Relaxed structures from a DFT study of hexafluorobutadiene adsorbed on hydroxylated monoclinic HfO2(-111), with 2.3 terminal OH, 2.3 bridging OH and 2.3 H2O per nm²

They can include metastable forms and reference structures, such as a clean host or a free molecule. Learned potentials proposed many of the starting structures, and made any amorphous part.

A slab (C4F6H24Hf36O84), relaxed in r2SCAN+rVV10 with the first 54 atoms held:
154
Lattice="11.8704 0 0 -4.9449 11.0328 0 0 0 32" pbc="T T F"
H 5.781 0.335 5.001
H 0.175 4.016 5.002
H 6.436 7.677 5
H 2.74 1.61 5.149
H 3.403 8.965 5.148
O 3.085 2.509 5.249
H 2.27 3.106 5.204
H 9.008 5.277 5.155
O -2.521 6.178 5.25
H 8.532 6.772 5.204
O 3.746 9.864 5.249
H 2.93 10.46 5.204
O 6.57 0.337 5.549
O 7.226 7.679 5.548
O 0.965 4.016 5.55
H 7.351 2.435 5.778
H 1.745 6.111 5.779
H -3.86 9.795 5.774
O 7.866 3.129 6.224
O 2.26 6.805 6.224
O -3.345 10.486 6.223
O 10.631 0.476 6.784
O 5.026 4.154 6.785
O -0.58 7.831 6.784
O 4.208 0.469 6.934
O -1.397 4.146 6.936
O 4.867 7.824 6.936
Hf 9.511 2.274 7.338
Hf 3.906 5.952 7.338
Hf -1.699 9.63 7.337
Hf 3.778 2.548 7.42
Hf -1.828 6.225 7.42
Hf 4.438 9.903 7.42
O 8.237 0.675 7.487
O 2.632 4.353 7.487
O -2.974 8.031 7.483
Hf 6.253 0.118 7.598
O 1.75 1.951 7.561
Hf 0.649 3.796 7.598
O 8.016 5.628 7.565
Hf 6.913 7.473 7.598
O 2.41 9.307 7.561
Hf 0.501 0.396 7.899
Hf 6.766 4.074 7.9
Hf 1.161 7.751 7.899
O 5.815 2.093 8.199
O 0.21 5.771 8.199
O 6.476 9.449 8.198
O -0.583 2.231 8.48
O 5.682 5.909 8.48
O 0.077 9.586 8.479
O 8.479 3.11 8.806
O 2.873 6.789 8.806
O -2.731 10.466 8.805
O 3.738 2.848 9.461
O -1.866 6.524 9.459
O 4.398 10.203 9.459
O 6.619 0.163 9.84
O 1.014 3.839 9.841
O 7.279 7.515 9.838
O 0.205 0.295 10.023
O 6.471 3.97 10.022
O 0.864 7.646 10.021
Hf 5.462 1.996 10.362
Hf -0.142 5.67 10.359
Hf 6.121 9.35 10.359
O 4.205 0.415 10.604
Hf -0.266 2.296 10.63
O -1.399 4.091 10.604
Hf 6.001 5.969 10.617
O 4.866 7.769 10.606
Hf 0.396 9.647 10.617
O 9.647 1.683 10.819
Hf 8.513 3.485 10.813
O 4.04 5.361 10.811
Hf 2.904 7.162 10.809
O -1.564 9.038 10.813
Hf -2.701 10.842 10.808
Hf 8.392 0.101 11.038
Hf 2.788 3.779 11.042
Hf -2.816 7.456 11.036
O 1.769 1.807 11.398
O 8.037 5.48 11.397
O 2.432 9.158 11.394
O 7.235 1.941 11.575
O 1.625 5.613 11.576
O -3.978 9.294 11.569
O 4.516 2.929 11.943
O -1.09 6.596 11.943
O 5.173 10.281 11.938
O -0.252 2.655 12.649
O 6.016 6.314 12.628
O 0.412 9.997 12.627
O 3.23 7.217 12.941
O -2.375 10.895 12.937
O 8.843 3.548 12.957
O 2.436 3.678 13.195
O -3.172 7.361 13.177
O 3.086 11.024 13.183
Hf 1.481 1.699 13.523
Hf 7.746 5.382 13.523
Hf 2.141 9.056 13.522
Hf 7.6 1.962 13.801
Hf 1.995 5.645 13.803
O 0.895 7.496 13.842
Hf -3.616 9.321 13.791
O 0.24 0.134 13.866
O 5.611 1.411 13.896
O 6.51 3.818 13.885
O 6.268 8.765 13.895
Hf 4.476 3.224 13.98
O 0.009 5.088 13.953
Hf -1.131 6.91 13.97
Hf 5.129 10.577 13.97
Hf -1.277 3.501 14.143
Hf 4.993 7.177 14.095
Hf -0.61 10.858 14.094
O 9.642 1.6 14.458
O 4.04 5.296 14.484
O -1.576 8.98 14.486
O 3.225 1.621 14.632
O -2.386 5.334 14.631
O 3.882 8.977 14.635
O 0.415 2.623 15.195
O 6.665 6.361 15.193
O 1.045 10.008 15.196
H 7.165 7.116 15.561
H 1.563 10.713 15.626
H 0.927 3.297 15.669
O 7.266 1.659 15.839
O -3.949 9.004 15.84
O 1.699 5.488 15.864
H 11.137 0.45 16.25
H 5.954 2.583 16.195
O 5.146 3.188 16.162
H 0.437 6.391 16.17
O -0.411 6.954 16.157
H -0.106 7.869 16.248
H 6.617 9.978 16.198
O 5.822 10.593 16.159
H 5.503 4.07 16.331
H 8.051 1.694 16.393
H 2.498 5.502 16.399
H -3.147 9.022 16.369
F 9.921 3.448 16.64
C 9.811 4.423 17.602
F 7.468 4.204 17.665
C 8.528 5.04 17.734
C 8.281 6.33 17.965
F -2.668 7.257 18.033
F 0.189 4.091 18.108
F 7.084 6.799 18.206
C -0.968 4.653 18.33
F -0.932 5.492 19.332

A slab (C4F6H24Hf36O84), relaxed in r2SCAN+rVV10 with the first 54 atoms held:
154
Lattice="11.8704 0 0 -4.9449 11.0328 0 0 0 32" pbc="T T F"
H 5.781 0.335 5.001
H 0.175 4.016 5.002
H 6.436 7.677 5
H 2.74 1.61 5.149
H 3.403 8.965 5.148
O 3.085 2.509 5.249
H 2.27 3.106 5.204
H 9.008 5.277 5.155
O -2.521 6.178 5.25
H 8.532 6.772 5.204
O 3.746 9.864 5.249
H 2.93 10.46 5.204
O 6.57 0.337 5.549
O 7.226 7.679 5.548
O 0.965 4.016 5.55
H 7.351 2.435 5.778
H 1.745 6.111 5.779
H -3.86 9.795 5.774
O 7.866 3.129 6.224
O 2.26 6.805 6.224
O -3.345 10.486 6.223
O 10.631 0.476 6.784
O 5.026 4.154 6.785
O -0.58 7.831 6.784
O 4.208 0.469 6.934
O -1.397 4.146 6.936
O 4.867 7.824 6.936
Hf 9.511 2.274 7.338
Hf 3.906 5.952 7.338
Hf -1.699 9.63 7.337
Hf 3.778 2.548 7.42
Hf -1.828 6.225 7.42
Hf 4.438 9.903 7.42
O 8.237 0.675 7.487
O 2.632 4.353 7.487
O -2.974 8.031 7.483
Hf 6.253 0.118 7.598
O 1.75 1.951 7.561
Hf 0.649 3.796 7.598
O 8.016 5.628 7.565
Hf 6.913 7.473 7.598
O 2.41 9.307 7.561
Hf 0.501 0.396 7.899
Hf 6.766 4.074 7.9
Hf 1.161 7.751 7.899
O 5.815 2.093 8.199
O 0.21 5.771 8.199
O 6.476 9.449 8.198
O -0.583 2.231 8.48
O 5.682 5.909 8.48
O 0.077 9.586 8.479
O 8.479 3.11 8.806
O 2.873 6.789 8.806
O -2.731 10.466 8.805
O 3.744 2.863 9.452
O -1.855 6.542 9.455
O 4.393 10.194 9.461
O 6.618 0.152 9.834
O 1.02 3.86 9.844
O 7.277 7.523 9.84
O 0.2 0.288 10.022
O 6.467 3.965 10.027
O 0.865 7.651 10.017
Hf 5.464 1.993 10.355
Hf -0.142 5.681 10.361
Hf 6.122 9.347 10.359
O 4.199 0.414 10.588
Hf -0.261 2.297 10.612
O -1.402 4.089 10.566
Hf 6.01 5.971 10.641
O 4.871 7.763 10.604
Hf 0.38 9.649 10.61
O 9.659 1.662 10.83
Hf 8.517 3.474 10.801
Hf 2.919 7.18 10.82
O -1.574 9.042 10.818
Hf -2.707 10.85 10.803
O 4.052 5.38 10.857
Hf 8.393 0.083 11.04
Hf 2.791 3.791 11.032
Hf -2.822 7.453 11.037
O 1.779 1.816 11.37
O 8.061 5.477 11.351
O 2.392 9.162 11.408
O 7.24 1.91 11.565
O 1.654 5.661 11.585
O -3.987 9.294 11.58
O 4.501 2.911 11.919
O -1.112 6.587 11.933
O 5.14 10.21 11.953
O -0.225 2.712 12.6
O 0.381 10.007 12.641
O 6.078 6.325 12.658
O 8.858 3.534 12.916
O -2.384 10.915 12.927
O 3.291 7.375 13.072
O 2.419 3.686 13.16
O -3.197 7.358 13.192
O 3.115 10.996 13.211
Hf 1.486 1.735 13.499
Hf 7.783 5.34 13.484
Hf 2.035 9.098 13.52
O 0.171 0.192 13.59
Hf 7.582 1.961 13.787
O 6.507 3.772 13.76
Hf 2.006 5.663 13.806
O 0.87 7.501 13.791
Hf -3.614 9.358 13.766
O 5.6 1.391 13.887
Hf 4.476 3.229 13.947
O 0.026 5.1 13.884
Hf -1.144 6.906 13.967
Hf 5.194 10.689 13.967
Hf -1.251 3.535 14.08
O 6.248 8.817 14.12
Hf -0.667 10.886 14.127
Hf 5.062 7.111 14.224
O 9.643 1.648 14.449
O 4.041 5.267 14.395
O -1.582 8.933 14.418
O 3.22 1.655 14.609
O -2.363 5.29 14.623
O 3.751 9.164 14.979
O 6.729 6.092 15.146
O 0.377 2.639 15.174
O 0.974 10.055 15.2
H 0.907 3.318 15.633
O -3.565 10.163 15.681
H 1.496 10.735 15.661
O 7.27 1.745 15.831
O 1.665 5.289 15.813
H 7.132 6.547 15.892
O 5.14 3.262 16.114
H 0.374 6.227 16.149
O -0.422 6.855 16.122
H 6.918 10.559 16.065
O 5.937 10.884 16.08
H 10.955 0.808 16.203
H 5.972 2.7 16.184
F 2.365 7.946 16.197
C 3.566 8.635 16.236
H 5.402 4.173 16.307
H -0.056 7.726 16.327
H -3.048 9.701 16.346
H 8.042 1.711 16.401
H 2.423 5.441 16.392
C 4.657 7.626 16.566
F 7.028 7.996 17.031
F 3.346 9.664 17.103
F 4.043 6.496 17.23
C 5.712 8.124 17.44
C 5.597 8.589 18.681
F 4.462 8.742 19.311
F 6.617 8.924 19.44

A slab (C4F6H24Hf36O84), relaxed in r2SCAN+rVV10 with the first 54 atoms held:
154
Lattice="11.8704 0 0 -4.9449 11.0328 0 0 0 32" pbc="T T F"
H 5.781 0.335 5.001
H 0.175 4.016 5.002
H 6.436 7.677 5
H 2.74 1.61 5.149
H 3.403 8.965 5.148
O 3.085 2.509 5.249
H 2.27 3.106 5.204
H 9.008 5.277 5.155
O -2.521 6.178 5.25
H 8.532 6.772 5.204
O 3.746 9.864 5.249
H 2.93 10.46 5.204
O 6.57 0.337 5.549
O 7.226 7.679 5.548
O 0.965 4.016 5.55
H 7.351 2.435 5.778
H 1.745 6.111 5.779
H -3.86 9.795 5.774
O 7.866 3.129 6.224
O 2.26 6.805 6.224
O -3.345 10.486 6.223
O 10.631 0.476 6.784
O 5.026 4.154 6.785
O -0.58 7.831 6.784
O 4.208 0.469 6.934
O -1.397 4.146 6.936
O 4.867 7.824 6.936
Hf 9.511 2.274 7.338
Hf 3.906 5.952 7.338
Hf -1.699 9.63 7.337
Hf 3.778 2.548 7.42
Hf -1.828 6.225 7.42
Hf 4.438 9.903 7.42
O 8.237 0.675 7.487
O 2.632 4.353 7.487
O -2.974 8.031 7.483
Hf 6.253 0.118 7.598
O 1.75 1.951 7.561
Hf 0.649 3.796 7.598
O 8.016 5.628 7.565
Hf 6.913 7.473 7.598
O 2.41 9.307 7.561
Hf 0.501 0.396 7.899
Hf 6.766 4.074 7.9
Hf 1.161 7.751 7.899
O 5.815 2.093 8.199
O 0.21 5.771 8.199
O 6.476 9.449 8.198
O -0.583 2.231 8.48
O 5.682 5.909 8.48
O 0.077 9.586 8.479
O 8.479 3.11 8.806
O 2.873 6.789 8.806
O -2.731 10.466 8.805
O 3.739 2.852 9.461
O -1.864 6.528 9.46
O 4.399 10.204 9.457
O 6.619 0.164 9.839
O 1.015 3.841 9.84
O 7.281 7.514 9.839
O 0.206 0.295 10.023
O 6.472 3.971 10.022
O 0.863 7.646 10.022
Hf 5.461 1.996 10.36
Hf -0.141 5.67 10.36
Hf 6.122 9.349 10.357
O 4.205 0.415 10.599
Hf -0.266 2.297 10.63
O -1.4 4.09 10.594
Hf 6.001 5.97 10.617
O 4.866 7.768 10.603
Hf 0.396 9.647 10.616
O 9.649 1.684 10.825
Hf 8.514 3.487 10.811
O 4.041 5.362 10.814
Hf 2.903 7.162 10.809
O -1.561 9.036 10.819
Hf -2.701 10.842 10.806
Hf 8.393 0.1 11.036
Hf 2.788 3.782 11.043
Hf -2.815 7.454 11.039
O 1.77 1.81 11.395
O 8.038 5.481 11.398
O 2.432 9.158 11.391
O 7.236 1.944 11.574
O 1.625 5.614 11.575
O -3.976 9.293 11.565
O 4.516 2.931 11.942
O 5.169 10.273 11.933
O -1.096 6.58 11.95
O -0.242 2.679 12.647
O 6.022 6.319 12.63
O 0.416 10.008 12.624
O 3.232 7.219 12.942
O -2.369 10.899 12.934
O 8.847 3.556 12.955
O 2.438 3.684 13.199
O -3.171 7.361 13.187
O 3.086 11.024 13.178
Hf 1.485 1.702 13.517
Hf 7.753 5.383 13.524
Hf 2.141 9.059 13.52
O 0.234 0.14 13.825
Hf 7.603 1.964 13.793
Hf 2.001 5.653 13.809
O 0.886 7.503 13.819
Hf -3.612 9.331 13.787
O 5.612 1.415 13.892
O 6.515 3.822 13.89
O 6.274 8.768 13.903
Hf 4.479 3.225 13.976
O 0.019 5.091 13.991
Hf -1.129 6.91 13.979
Hf 5.129 10.58 13.963
Hf -1.275 3.502 14.146
Hf 4.995 7.182 14.094
Hf -0.607 10.862 14.092
O 9.643 1.601 14.438
O 4.054 5.294 14.48
O -1.571 8.981 14.48
O 3.225 1.623 14.63
O -2.386 5.325 14.646
O 3.883 8.979 14.632
O 0.407 2.595 15.197
O 6.671 6.37 15.203
O 1.046 10.011 15.194
H 7.174 7.128 15.556
H 1.565 10.72 15.619
H 0.92 3.239 15.706
O 7.268 1.652 15.828
O -3.94 9.112 15.836
O 1.749 5.62 15.868
O 5.825 10.64 16.142
H 11.118 0.508 16.22
H 5.962 2.583 16.199
O 5.147 3.179 16.165
H 0.453 6.453 16.185
O -0.419 6.981 16.171
H 6.637 10.042 16.187
H 5.481 4.07 16.332
H -0.149 7.907 16.257
H 8.046 1.661 16.393
H 2.548 5.631 16.4
H -3.146 9.105 16.378
F 9.941 3.31 16.663
C 9.648 4.25 17.627
F 8.312 6.801 17.59
C 8.264 4.493 17.883
F 0.058 4.577 17.925
C 7.685 5.693 17.875
F 7.499 3.422 18.199
C -1.185 4.819 18.233
F 6.437 5.895 18.21
F -1.299 5.694 19.196

A slab (C4F6H24Hf36O84), relaxed in r2SCAN+rVV10 with the first 54 atoms held:
154
Lattice="11.8704 0 0 -4.9449 11.0328 0 0 0 32" pbc="T T F"
H 5.781 0.335 5.001
H 0.175 4.016 5.002
H 6.436 7.677 5
H 2.74 1.61 5.149
H 3.403 8.965 5.148
O 3.085 2.509 5.249
H 2.27 3.106 5.204
H 9.008 5.277 5.155
O -2.521 6.178 5.25
H 8.532 6.772 5.204
O 3.746 9.864 5.249
H 2.93 10.46 5.204
O 6.57 0.337 5.549
O 7.226 7.679 5.548
O 0.965 4.016 5.55
H 7.351 2.435 5.778
H 1.745 6.111 5.779
H -3.86 9.795 5.774
O 7.866 3.129 6.224
O 2.26 6.805 6.224
O -3.345 10.486 6.223
O 10.631 0.476 6.784
O 5.026 4.154 6.785
O -0.58 7.831 6.784
O 4.208 0.469 6.934
O -1.397 4.146 6.936
O 4.867 7.824 6.936
Hf 9.511 2.274 7.338
Hf 3.906 5.952 7.338
Hf -1.699 9.63 7.337
Hf 3.778 2.548 7.42
Hf -1.828 6.225 7.42
Hf 4.438 9.903 7.42
O 8.237 0.675 7.487
O 2.632 4.353 7.487
O -2.974 8.031 7.483
Hf 6.253 0.118 7.598
O 1.75 1.951 7.561
Hf 0.649 3.796 7.598
O 8.016 5.628 7.565
Hf 6.913 7.473 7.598
O 2.41 9.307 7.561
Hf 0.501 0.396 7.899
Hf 6.766 4.074 7.9
Hf 1.161 7.751 7.899
O 5.815 2.093 8.199
O 0.21 5.771 8.199
O 6.476 9.449 8.198
O -0.583 2.231 8.48
O 5.682 5.909 8.48
O 0.077 9.586 8.479
O 8.479 3.11 8.806
O 2.873 6.789 8.806
O -2.731 10.466 8.805
O 3.738 2.846 9.461
O -1.867 6.523 9.46
O 4.398 10.2 9.459
O 6.618 0.162 9.84
O 1.014 3.839 9.84
O 7.278 7.515 9.839
O 0.205 0.293 10.022
O 6.471 3.97 10.022
O 0.864 7.646 10.021
Hf 5.46 1.996 10.363
Hf -0.142 5.67 10.36
Hf 6.121 9.349 10.36
O 4.206 0.415 10.61
Hf -0.265 2.293 10.622
O -1.399 4.091 10.607
Hf 6 5.968 10.619
O 4.867 7.769 10.611
Hf 0.396 9.646 10.617
O 9.646 1.683 10.814
Hf 8.511 3.484 10.812
O 4.04 5.362 10.809
Hf 2.903 7.162 10.811
O -1.566 9.038 10.81
Hf -2.701 10.841 10.808
Hf 8.393 0.1 11.038
Hf 2.789 3.78 11.042
Hf -2.817 7.455 11.038
O 1.77 1.806 11.398
O 8.036 5.48 11.401
O 2.431 9.158 11.398
O 7.234 1.938 11.576
O 1.627 5.614 11.576
O -3.979 9.293 11.57
O 4.518 2.939 11.942
O -1.089 6.604 11.941
O 5.175 10.282 11.94
O -0.253 2.644 12.638
O 6.013 6.308 12.633
O 0.406 9.984 12.629
O 8.835 3.542 12.95
O 3.227 7.216 12.944
O -2.378 10.892 12.94
O 2.434 3.675 13.193
O -3.175 7.357 13.183
O 3.094 11.028 13.182
Hf 1.482 1.697 13.524
Hf 7.745 5.376 13.529
Hf 2.138 9.056 13.53
Hf 7.591 1.958 13.801
Hf 1.992 5.641 13.807
Hf -3.619 9.321 13.792
O 0.234 0.138 13.861
O 5.599 1.411 13.871
O 6.509 3.812 13.9
O 0.008 5.087 13.919
O 0.899 7.493 13.873
O 6.266 8.769 13.902
Hf 4.473 3.222 13.981
Hf -1.131 6.906 13.97
Hf 5.127 10.58 13.974
Hf -1.272 3.499 14.114
Hf 4.991 7.176 14.098
Hf -0.61 10.853 14.096
O 9.631 1.622 14.491
O 4.036 5.296 14.49
O -1.578 8.973 14.49
O 3.222 1.619 14.633
O -2.378 5.319 14.625
O 3.883 8.979 14.636
O 0.399 2.633 15.191
O 6.665 6.363 15.193
O 1.051 10.025 15.188
H 0.908 3.323 15.65
H 7.173 7.096 15.586
H 1.564 10.752 15.599
O 7.226 1.54 15.821
O -3.943 9.055 15.847
O 1.669 5.407 15.86
H 5.928 2.525 16.196
O 5.144 3.154 16.169
H 0.388 6.305 16.183
O -0.453 6.877 16.162
H 6.625 10.01 16.201
O 5.817 10.611 16.159
H 11.114 0.475 16.252
H -0.146 7.781 16.318
H 8.009 1.567 16.378
H 5.522 4.023 16.36
H 2.458 5.422 16.409
H -3.125 9.092 16.351
F 7.982 4.129 16.73
F -1.261 3.985 17.127
C 8.567 4.996 17.587
C -1.998 4.848 17.802
C 7.693 5.988 18.145
F -2.702 7.797 18.163
F 6.437 5.572 18.407
C 7.994 7.262 18.402
F -1.299 5.515 18.678
F 7.168 8.106 18.963

A slab (C4F6H24Hf36O84), relaxed in r2SCAN+rVV10 with the first 54 atoms held:
154
Lattice="11.8704 0 0 -4.9449 11.0328 0 0 0 32" pbc="T T F"
H 5.781 0.335 5.001
H 0.175 4.016 5.002
H 6.436 7.677 5
H 2.74 1.61 5.149
H 3.403 8.965 5.148
O 3.085 2.509 5.249
H 2.27 3.106 5.204
H 9.008 5.277 5.155
O -2.521 6.178 5.25
H 8.532 6.772 5.204
O 3.746 9.864 5.249
H 2.93 10.46 5.204
O 6.57 0.337 5.549
O 7.226 7.679 5.548
O 0.965 4.016 5.55
H 7.351 2.435 5.778
H 1.745 6.111 5.779
H -3.86 9.795 5.774
O 7.866 3.129 6.224
O 2.26 6.805 6.224
O -3.345 10.486 6.223
O 10.631 0.476 6.784
O 5.026 4.154 6.785
O -0.58 7.831 6.784
O 4.208 0.469 6.934
O -1.397 4.146 6.936
O 4.867 7.824 6.936
Hf 9.511 2.274 7.338
Hf 3.906 5.952 7.338
Hf -1.699 9.63 7.337
Hf 3.778 2.548 7.42
Hf -1.828 6.225 7.42
Hf 4.438 9.903 7.42
O 8.237 0.675 7.487
O 2.632 4.353 7.487
O -2.974 8.031 7.483
Hf 6.253 0.118 7.598
O 1.75 1.951 7.561
Hf 0.649 3.796 7.598
O 8.016 5.628 7.565
Hf 6.913 7.473 7.598
O 2.41 9.307 7.561
Hf 0.501 0.396 7.899
Hf 6.766 4.074 7.9
Hf 1.161 7.751 7.899
O 5.815 2.093 8.199
O 0.21 5.771 8.199
O 6.476 9.449 8.198
O -0.583 2.231 8.48
O 5.682 5.909 8.48
O 0.077 9.586 8.479
O 8.479 3.11 8.806
O 2.873 6.789 8.806
O -2.731 10.466 8.805
O 3.737 2.852 9.454
O -1.852 6.531 9.455
O 4.381 10.17 9.462
O 6.612 0.148 9.834
O 7.272 7.511 9.839
O 1.02 3.864 9.855
O 0.2 0.285 10.017
O 6.464 3.962 10.026
O 0.866 7.648 10.012
Hf 5.46 1.987 10.353
Hf -0.139 5.682 10.365
Hf 6.115 9.35 10.368
O 4.195 0.409 10.615
Hf -0.264 2.295 10.611
O -1.393 4.088 10.587
Hf 0.384 9.64 10.603
Hf 6.013 5.962 10.654
O 4.878 7.763 10.655
O 9.652 1.668 10.79
Hf 8.517 3.469 10.798
O 4.044 5.381 10.842
Hf 2.925 7.183 10.814
O -1.578 9.033 10.804
Hf -2.714 10.832 10.805
Hf 8.399 0.089 11.039
Hf 2.791 3.791 11.039
Hf -2.825 7.445 11.03
O 8.075 5.466 11.347
O 1.767 1.802 11.372
O 2.4 9.15 11.415
O 7.239 1.915 11.56
O 1.666 5.68 11.599
O -4.002 9.275 11.576
O 4.502 2.924 11.911
O -1.102 6.587 11.94
O 5.181 10.295 11.946
O -0.262 2.645 12.62
O 0.37 9.966 12.624
O 6.068 6.229 12.672
O 8.861 3.508 12.922
O -2.444 10.878 12.932
O 2.386 3.658 13.156
O -3.201 7.334 13.17
O 3.302 7.425 13.187
O 3.109 10.995 13.177
Hf 1.469 1.713 13.492
Hf 7.795 5.311 13.48
Hf 2.022 9.114 13.538
O 0.199 0.145 13.78
O 5.581 1.363 13.813
Hf 7.572 1.946 13.793
O 6.515 3.751 13.826
Hf 2.01 5.667 13.814
O 0.861 7.507 13.807
Hf -3.675 9.283 13.787
Hf 4.464 3.189 13.938
O 0.039 5.088 13.92
Hf -1.143 6.903 13.972
O 6.091 8.789 14.024
Hf 5.171 10.682 14
Hf -1.253 3.513 14.106
Hf -0.691 10.87 14.073
O 4.031 5.181 14.33
Hf 5.075 7.014 14.287
O -1.625 8.958 14.421
O 9.623 1.639 14.501
O 3.195 1.611 14.614
O -2.342 5.278 14.617
O 6.848 6.157 15.146
O 0.389 2.628 15.185
O 3.541 9.482 15.176
O 0.887 10.063 15.202
H 1.384 10.795 15.623
H 0.923 3.286 15.66
O 7.17 1.64 15.801
O 1.728 5.483 15.845
O -3.885 9.195 15.834
H 7.241 6.659 15.867
O 5.099 3.18 16.118
O -0.431 6.935 16.131
O 5.909 10.596 16.115
H 5.914 2.583 16.169
H 0.398 6.352 16.17
F 4.673 7.164 16.195
H 6.76 10.039 16.163
H 5.408 4.071 16.329
H -0.099 7.831 16.288
H 11.063 0.447 16.437
H 7.899 1.541 16.42
H 2.504 5.647 16.394
H -3.083 9.182 16.362
C 3.142 9.28 16.405
F 2.377 8.171 16.517
F 8.811 0.204 17.502
C 3.266 10.01 17.527
C 2.784 9.63 18.822
F 3.728 7.497 18.964
C 2.99 8.468 19.441
F 2.032 10.554 19.473
F 2.432 8.143 20.585

A slab (C4F6H24Hf36O84), relaxed in r2SCAN+rVV10 with the first 54 atoms held:
154
Lattice="11.8704 0 0 -4.9449 11.0328 0 0 0 32" pbc="T T F"
H 5.781 0.335 5.001
H 0.175 4.016 5.002
H 6.436 7.677 5
H 2.74 1.61 5.149
H 3.403 8.965 5.148
O 3.085 2.509 5.249
H 2.27 3.106 5.204
H 9.008 5.277 5.155
O -2.521 6.178 5.25
H 8.532 6.772 5.204
O 3.746 9.864 5.249
H 2.93 10.46 5.204
O 6.57 0.337 5.549
O 7.226 7.679 5.548
O 0.965 4.016 5.55
H 7.351 2.435 5.778
H 1.745 6.111 5.779
H -3.86 9.795 5.774
O 7.866 3.129 6.224
O 2.26 6.805 6.224
O -3.345 10.486 6.223
O 10.631 0.476 6.784
O 5.026 4.154 6.785
O -0.58 7.831 6.784
O 4.208 0.469 6.934
O -1.397 4.146 6.936
O 4.867 7.824 6.936
Hf 9.511 2.274 7.338
Hf 3.906 5.952 7.338
Hf -1.699 9.63 7.337
Hf 3.778 2.548 7.42
Hf -1.828 6.225 7.42
Hf 4.438 9.903 7.42
O 8.237 0.675 7.487
O 2.632 4.353 7.487
O -2.974 8.031 7.483
Hf 6.253 0.118 7.598
O 1.75 1.951 7.561
Hf 0.649 3.796 7.598
O 8.016 5.628 7.565
Hf 6.913 7.473 7.598
O 2.41 9.307 7.561
Hf 0.501 0.396 7.899
Hf 6.766 4.074 7.9
Hf 1.161 7.751 7.899
O 5.815 2.093 8.199
O 0.21 5.771 8.199
O 6.476 9.449 8.198
O -0.583 2.231 8.48
O 5.682 5.909 8.48
O 0.077 9.586 8.479
O 8.479 3.11 8.806
O 2.873 6.789 8.806
O -2.731 10.466 8.805
O 3.734 2.845 9.46
O -1.869 6.51 9.455
O 4.396 10.184 9.466
O 6.616 0.157 9.841
O 1.014 3.833 9.839
O 7.274 7.529 9.85
O 0.208 0.286 10.021
O 6.466 3.974 10.023
O 0.862 7.645 10.019
Hf 5.461 2.002 10.362
Hf -0.136 5.664 10.356
Hf 6.112 9.35 10.359
O 4.203 0.416 10.601
Hf -0.264 2.287 10.62
O -1.39 4.086 10.629
O 4.864 7.771 10.632
Hf 0.39 9.644 10.612
Hf 5.992 5.975 10.657
O 9.642 1.676 10.785
Hf 8.509 3.477 10.802
O 4.04 5.359 10.817
Hf 2.905 7.155 10.819
O -1.58 9.042 10.799
Hf -2.695 10.855 10.802
Hf 8.386 0.107 11.04
Hf 2.789 3.77 11.046
Hf -2.81 7.447 11.023
O 1.765 1.804 11.403
O 8.042 5.476 11.377
O 2.422 9.152 11.397
O 7.23 1.944 11.557
O 1.632 5.611 11.569
O -3.986 9.297 11.609
O 4.514 2.928 11.943
O -1.081 6.62 11.918
O 5.206 10.307 11.953
O -0.278 2.555 12.644
O 0.37 9.979 12.624
O 6.018 6.298 12.677
O 8.83 3.527 12.93
O -2.409 10.897 12.93
O 3.229 7.206 12.977
O 8.016 0.017 13.148
O 2.417 3.656 13.187
O -3.16 7.333 13.164
Hf 7.756 5.346 13.483
Hf 2.109 9.058 13.51
Hf 1.466 1.692 13.556
Hf -3.632 9.303 13.726
Hf 7.583 1.956 13.807
O -0.016 5.075 13.822
Hf 1.984 5.623 13.802
O 5.596 1.398 13.89
O 6.505 3.798 13.883
O 0.885 7.481 13.868
Hf 4.47 3.224 13.99
Hf -1.132 6.878 13.953
O 6.286 8.743 13.978
Hf 5.127 10.604 13.975
O 0.269 0.094 14.081
Hf -1.274 3.486 14.102
Hf -0.631 10.859 14.1
Hf 4.948 7.187 14.205
O 9.629 1.608 14.466
O 4.025 5.262 14.479
O -1.641 8.99 14.504
O 3.859 9.054 14.528
O 3.212 1.609 14.63
O 9.495 5.288 14.622
F 6.815 6.289 15.102
O 0.404 2.708 15.179
O 1.02 10.008 15.18
H 0.905 3.434 15.603
H 1.537 10.697 15.636
O 7.267 1.643 15.84
O 1.581 5.284 15.808
H 7.501 7.781 15.924
O -3.832 8.599 15.932
O -0.471 6.891 16.141
H 5.94 2.555 16.215
O 5.094 3.097 16.168
H 0.29 6.224 16.189
H -0.031 7.742 16.283
H -2.95 8.362 16.252
O 5.389 10.338 16.26
H 8.059 1.619 16.386
H 2.314 5.363 16.431
O 4.856 7.434 16.356
H 5.128 9.418 16.46
H 5.289 3.963 16.552
H 6.299 10.443 16.562
C 4.393 6.693 17.276
F 2.391 7.825 17.493
F 5.194 5.65 17.66
C 3.218 6.82 17.932
F 1.507 5.545 18.979
C 2.753 6.087 19.066
C 3.431 5.865 20.191
F 4.618 6.369 20.447
F 3.021 5.077 21.157
